Relaxed structures: Pm-3m LaB6(111) on Fm-3m LaMg3(110)

5 cells of LaB6(111) on 4 of LaMg3(110), with [1-21] along [1-10]; the film is strained by +4.0% and +1.9% in the plane and −1.8% along its normal. The learned potential PET-MAD placed the film on the substrate, for up to three pairs of terminations. DFT then relaxed up to 6 Å on each side of the interface, with the rest of the substrate held and the rest of the film rigid, and the same atoms of each slab alone.

The interface (150 B, 45 La and 60 Mg atoms), relaxed in r2SCAN+rVV10:
255
Lattice="-10.5636 0 0 -5.2818 -14.9391 0 0 0 36" pbc="T T F"
Mg -13.213 -12.986 6.538
Mg -7.931 -12.986 6.538
Mg -13.212 -9.426 6.535
Mg -7.93 -9.426 6.535
Mg -7.931 -5.517 6.538
Mg -2.649 -5.517 6.538
Mg -7.93 -1.957 6.535
Mg -2.648 -1.957 6.535
La -10.573 -7.473 6.691
La -5.291 -7.473 6.691
La -5.291 -0.003 6.691
La -0.009 -0.003 6.691
Mg -10.569 -11.207 6.873
Mg -5.287 -11.207 6.873
Mg -10.569 -3.737 6.873
Mg -5.287 -3.737 6.873
La -13.207 -11.202 9.221
La -7.925 -11.202 9.221
Mg -7.925 -7.473 9.236
Mg -2.643 -7.473 9.236
La -7.925 -3.732 9.221
La -2.643 -3.732 9.221
Mg -7.925 -0.004 9.236
Mg -2.643 -0.004 9.236
Mg -10.565 -13.093 9.308
Mg -5.283 -13.093 9.308
Mg -10.565 -9.317 9.309
Mg -5.283 -9.317 9.309
Mg -10.565 -5.623 9.308
Mg -5.283 -5.623 9.308
Mg -10.565 -1.847 9.309
Mg -5.283 -1.847 9.309
Mg -13.204 -13.072 11.883
Mg -7.923 -13.072 11.883
Mg -10.564 -11.204 11.883
Mg -5.282 -11.204 11.883
Mg -13.204 -9.337 11.883
Mg -7.923 -9.337 11.883
La -10.564 -7.47 11.883
La -5.282 -7.47 11.883
Mg -7.923 -5.602 11.883
Mg -2.641 -5.602 11.883
Mg -10.564 -3.735 11.883
Mg -5.282 -3.735 11.883
Mg -7.923 -1.867 11.883
Mg -2.641 -1.867 11.883
La -5.282 0 11.883
La 0 0 11.883
La -13.121 -11.239 14.332
La -7.831 -3.698 14.327
Mg -2.605 0.001 14.432
Mg -13.264 -14.933 14.465
Mg -10.576 -13.211 14.548
Mg -5.28 -12.91 14.485
Mg -10.587 -9.309 14.54
Mg -5.297 -5.629 14.541
La -2.715 -3.704 14.54
Mg -10.566 -2.025 14.501
Mg -5.307 -1.718 14.55
La -7.99 -11.226 14.55
Mg -7.903 -7.477 14.617
Mg -13.182 -7.448 14.622
Mg -5.256 -9.294 14.841
Mg -10.528 -5.632 14.838
La -5.377 -14.923 16.869
Mg -10.614 -11.492 17.007
Mg -5.336 -3.439 17.004
Mg -7.901 -13.225 17.089
Mg -13.209 -13.034 17.088
Mg -13.224 -9.949 17.127
Mg -7.947 -5 17.112
Mg -7.927 -1.895 17.081
Mg -2.607 -1.707 17.091
Mg -7.465 -9.487 17.238
Mg -2.18 -5.402 17.241
La -10.623 -14.936 17.503
La -10.452 -8.134 17.629
La -5.144 -6.79 17.634
Mg -5.286 -11.593 17.864
Mg -10.556 -3.295 17.891
B -8.013 -14.927 19.165
B -11.836 -12.747 19.208
B -6.558 -2.17 19.207
B -6.506 -14.052 19.29
B -13.346 -11.852 19.332
B -11.855 -10.988 19.282
B -6.572 -3.928 19.283
B -8.065 -3.063 19.339
B -1.218 -0.875 19.282
B -6.542 -9.785 19.428
B -11.822 -5.132 19.432
B -8.067 -8.955 19.472
B -6.616 -8.109 19.51
B -11.893 -6.805 19.516
B -2.785 -5.961 19.466
La -8.748 -11.762 19.872
La -3.466 -3.165 19.875
La -8.758 -0.015 19.898
La -3.478 -8.962 20.036
La -8.766 -5.96 20.035
B -9.499 -14.929 20.115
B -11.086 -13.996 20.151
B -5.793 -12.84 20.241
B -4.218 -11.908 20.247
B -11.099 -9.82 20.236
B -5.815 -5.098 20.234
B -11.076 -2.081 20.246
B -5.804 -0.922 20.151
B -5.777 -11.03 20.269
B -9.531 -8.923 20.28
B -11.099 -8.036 20.31
B -5.817 -6.882 20.307
B -4.247 -5.995 20.281
B -11.058 -3.889 20.276
B -9.498 -3.012 20.254
B -11.579 -14.93 21.612
B -10.017 -14.037 21.595
B -4.736 -0.884 21.596
B -4.739 -12.835 21.676
B -6.298 -11.938 21.7
B -4.749 -11.063 21.724
B -10.057 -9.844 21.706
B -11.6 -8.957 21.732
B -6.318 -5.962 21.73
B -4.775 -5.078 21.707
B -10.029 -3.857 21.729
B -11.58 -2.981 21.703
B -10.023 -2.086 21.684
B -10.049 -8.07 21.754
B -4.769 -6.851 21.754
La -7.065 -14.93 21.997
La -12.285 -11.938 22.034
La -7.005 -2.982 22.034
La -7.061 -8.949 22.14
La -12.338 -5.973 22.14
B -13.003 -14.93 22.579
B -14.565 -14.038 22.604
B -9.292 -12.844 22.574
B -7.74 -11.945 22.601
B -9.302 -11.057 22.609
B -4.015 -9.853 22.645
B -13.031 -8.958 22.636
B -7.749 -5.962 22.636
B -9.297 -5.067 22.649
B -4.02 -3.864 22.608
B -2.459 -2.974 22.603
B -4.011 -2.076 22.577
B -9.285 -0.88 22.605
B -4.023 -8.059 22.657
B -9.302 -6.861 22.653
B -15.082 -14.932 24.042
B -13.517 -14.036 24.033
B -8.261 -12.846 24.028
B -9.814 -11.961 24.038
B -8.255 -11.057 24.041
B -2.978 -3.863 24.038
B -4.532 -2.966 24.038
B -2.975 -2.073 24.031
B -8.238 -0.882 24.031
B -13.537 -9.848 24.065
B -4.526 -8.963 24.077
B -2.973 -8.066 24.074
B -8.258 -6.853 24.071
B -9.807 -5.964 24.078
B -8.251 -5.071 24.069
La -10.521 -14.93 24.516
La -5.239 -11.943 24.516
La -10.521 -8.955 24.516
La -5.239 -5.967 24.516
La -10.521 -2.979 24.516
B -7.526 -14.045 24.975
B -12.776 -12.821 24.963
B -11.247 -11.967 24.968
B -12.808 -11.057 24.975
B -7.494 -9.833 24.963
B -5.965 -8.979 24.968
B -7.526 -8.069 24.975
B -12.776 -6.845 24.963
B -11.247 -5.991 24.968
B -2.244 -5.081 24.975
B -7.494 -3.857 24.963
B -5.965 -3.003 24.968
B -7.526 -2.093 24.975
B -2.212 -0.869 24.963
B -0.683 -0.016 24.968
B -8.033 -14.928 26.415
B -6.474 -14.04 26.41
B -11.755 -12.834 26.418
B -13.314 -11.941 26.415
B -11.756 -11.052 26.41
B -6.473 -9.846 26.418
B -8.033 -8.953 26.415
B -6.474 -8.064 26.41
B -11.755 -6.859 26.418
B -2.751 -5.965 26.415
B -11.756 -5.076 26.41
B -6.473 -3.871 26.418
B -8.033 -2.977 26.415
B -6.474 -2.088 26.41
B -1.192 -0.883 26.418
La -8.762 -11.952 26.787
La -3.481 -8.964 26.787
La -8.762 -5.977 26.787
La -3.481 -2.989 26.787
La -8.762 -0.001 26.787
B -9.481 -14.934 27.355
B -11.015 -14.053 27.367
B -5.73 -12.824 27.362
B -14.762 -11.946 27.355
B -5.734 -11.065 27.367
B -11.012 -9.836 27.362
B -9.481 -8.958 27.355
B -11.015 -8.078 27.367
B -5.73 -6.848 27.362
B -4.199 -5.97 27.355
B -5.734 -5.09 27.367
B -11.012 -3.86 27.362
B -9.481 -2.982 27.355
B -11.015 -2.102 27.367
B -5.73 -0.872 27.362
B -11.512 -14.934 28.844
B -9.985 -14.056 28.839
B -4.698 -12.821 28.836
B -6.23 -11.946 28.844
B -4.703 -11.068 28.839
B -9.98 -9.833 28.836
B -11.512 -8.958 28.844
B -9.985 -8.08 28.839
B -4.698 -6.845 28.836
B -6.23 -5.971 28.844
B -4.703 -5.092 28.839
B -9.98 -3.857 28.836
B -11.512 -2.983 28.844
B -9.985 -2.105 28.839
B -4.698 -0.87 28.836
La -7.006 -14.931 29.118
La -12.287 -11.944 29.118
La -7.006 -8.956 29.118
La -12.287 -5.968 29.118
La -7.006 -2.98 29.118
B -13.05 -14.937 29.512
B -14.462 -14.118 29.504
B -9.184 -12.758 29.506
B -7.768 -11.949 29.512
B -9.18 -11.13 29.504
B -3.902 -9.77 29.506
B -13.05 -8.961 29.512
B -3.898 -8.143 29.504
B -9.184 -6.783 29.506
B -7.768 -5.973 29.512
B -9.18 -5.155 29.504
B -3.902 -3.795 29.506
B -2.486 -2.986 29.512
B -3.898 -2.167 29.504
B -9.184 -0.807 29.506

The strained slab of Pm-3m LaB6(111) alone (150 B and 25 La atoms), relaxed in r2SCAN+rVV10:
175
Lattice="-10.5636 0 0 -5.2818 -14.9391 0 0 0 23.04" pbc="T T F"
B -7.995 -14.923 6.509
B -6.58 -14.103 6.523
B -11.863 -12.753 6.519
B -13.277 -11.935 6.509
B -11.861 -11.115 6.523
B -6.581 -9.765 6.519
B -7.995 -8.947 6.509
B -6.58 -8.127 6.523
B -11.863 -6.777 6.519
B -2.714 -5.959 6.509
B -11.861 -5.139 6.523
B -6.581 -3.79 6.519
B -7.995 -2.971 6.509
B -6.58 -2.151 6.523
B -1.3 -0.802 6.519
La -14.032 -14.918 6.92
La -8.75 -11.931 6.92
La -3.468 -8.943 6.92
La -8.75 -5.955 6.92
La -3.469 -2.967 6.92
B -9.525 -14.92 7.197
B -11.061 -14.034 7.22
B -5.781 -12.821 7.225
B -4.243 -11.932 7.197
B -5.779 -11.046 7.22
B -11.062 -9.833 7.225
B -9.525 -8.944 7.197
B -11.061 -8.058 7.22
B -5.781 -6.845 7.225
B -4.243 -5.956 7.197
B -5.779 -5.07 7.22
B -11.062 -3.857 7.225
B -9.525 -2.969 7.197
B -11.061 -2.082 7.22
B -5.781 -0.87 7.225
B -11.571 -14.917 8.68
B -10.011 -14.029 8.669
B -4.729 -12.819 8.67
B -6.289 -11.929 8.68
B -4.729 -11.041 8.669
B -10.01 -9.832 8.67
B -11.571 -8.941 8.68
B -10.011 -8.053 8.669
B -4.729 -6.844 8.67
B -6.289 -5.954 8.68
B -4.729 -5.066 8.669
B -10.01 -3.856 8.67
B -11.571 -2.966 8.68
B -10.011 -2.078 8.669
B -4.728 -0.868 8.67
La -6.993 -14.918 9.255
La -12.275 -11.93 9.255
La -6.993 -8.942 9.255
La -12.275 -5.954 9.255
La -6.993 -2.967 9.255
B -12.999 -14.919 9.611
B -14.558 -14.021 9.616
B -9.274 -12.827 9.612
B -7.717 -11.931 9.611
B -9.276 -11.033 9.616
B -3.992 -9.839 9.612
B -12.999 -8.943 9.611
B -3.994 -8.045 9.616
B -9.274 -6.851 9.612
B -7.717 -5.955 9.611
B -9.276 -5.058 9.616
B -3.992 -3.863 9.612
B -2.435 -2.967 9.611
B -3.994 -2.07 9.616
B -9.274 -0.875 9.612
B -15.074 -14.922 11.058
B -13.512 -14.026 11.059
B -8.234 -12.824 11.056
B -9.793 -11.934 11.058
B -8.231 -11.038 11.059
B -13.515 -9.836 11.056
B -4.511 -8.947 11.058
B -2.949 -8.05 11.059
B -8.234 -6.848 11.056
B -9.793 -5.959 11.058
B -8.231 -5.062 11.059
B -2.952 -3.86 11.056
B -4.511 -2.971 11.058
B -2.949 -2.075 11.059
B -8.234 -0.873 11.056
La -10.501 -14.92 11.532
La -5.22 -11.933 11.532
La -10.501 -8.945 11.532
La -5.22 -5.957 11.532
La -10.501 -2.969 11.532
B -7.507 -14.035 11.991
B -12.757 -12.811 11.979
B -11.227 -11.957 11.984
B -12.788 -11.047 11.991
B -7.475 -9.823 11.979
B -5.945 -8.969 11.984
B -7.507 -8.059 11.991
B -12.757 -6.835 11.979
B -11.227 -5.981 11.984
B -2.225 -5.071 11.991
B -7.475 -3.847 11.979
B -5.945 -2.994 11.984
B -7.507 -2.083 11.991
B -2.193 -0.859 11.979
B -0.664 -0.006 11.984
B -8.013 -14.919 13.431
B -6.455 -14.03 13.427
B -11.736 -12.824 13.434
B -13.295 -11.931 13.431
B -11.737 -11.042 13.427
B -6.454 -9.836 13.434
B -8.013 -8.943 13.431
B -6.455 -8.054 13.427
B -11.736 -6.849 13.434
B -2.731 -5.955 13.431
B -11.737 -5.066 13.427
B -6.454 -3.861 13.434
B -8.013 -2.967 13.431
B -6.455 -2.079 13.427
B -1.172 -0.873 13.434
La -14.025 -14.93 13.803
La -8.743 -11.942 13.803
La -3.461 -8.955 13.803
La -8.743 -5.967 13.803
La -3.461 -2.979 13.803
B -9.461 -14.924 14.371
B -10.996 -14.043 14.383
B -5.711 -12.814 14.378
B -14.743 -11.936 14.371
B -5.714 -11.056 14.383
B -10.993 -9.826 14.378
B -9.461 -8.948 14.371
B -10.996 -8.068 14.383
B -5.711 -6.838 14.378
B -4.179 -5.96 14.371
B -5.714 -5.08 14.383
B -10.993 -3.85 14.378
B -9.461 -2.972 14.371
B -10.996 -2.092 14.383
B -5.711 -0.862 14.378
B -11.493 -14.924 15.86
B -9.965 -14.046 15.855
B -4.679 -12.811 15.852
B -6.211 -11.936 15.86
B -4.684 -11.058 15.855
B -9.961 -9.823 15.852
B -11.493 -8.948 15.86
B -9.965 -8.07 15.855
B -4.679 -6.835 15.852
B -6.211 -5.961 15.86
B -4.684 -5.082 15.855
B -9.961 -3.848 15.852
B -11.493 -2.973 15.86
B -9.965 -2.095 15.855
B -4.679 -0.86 15.852
La -6.986 -14.921 16.134
La -12.268 -11.934 16.134
La -6.986 -8.946 16.134
La -12.268 -5.958 16.134
La -6.986 -2.97 16.134
B -13.03 -14.927 16.528
B -14.442 -14.108 16.52
B -9.165 -12.748 16.522
B -7.748 -11.939 16.528
B -9.161 -11.12 16.52
B -3.883 -9.761 16.522
B -13.03 -8.951 16.528
B -3.879 -8.133 16.52
B -9.165 -6.773 16.522
B -7.748 -5.964 16.528
B -9.161 -5.145 16.52
B -3.883 -3.785 16.522
B -2.466 -2.976 16.528
B -3.879 -2.157 16.52
B -9.165 -0.797 16.522
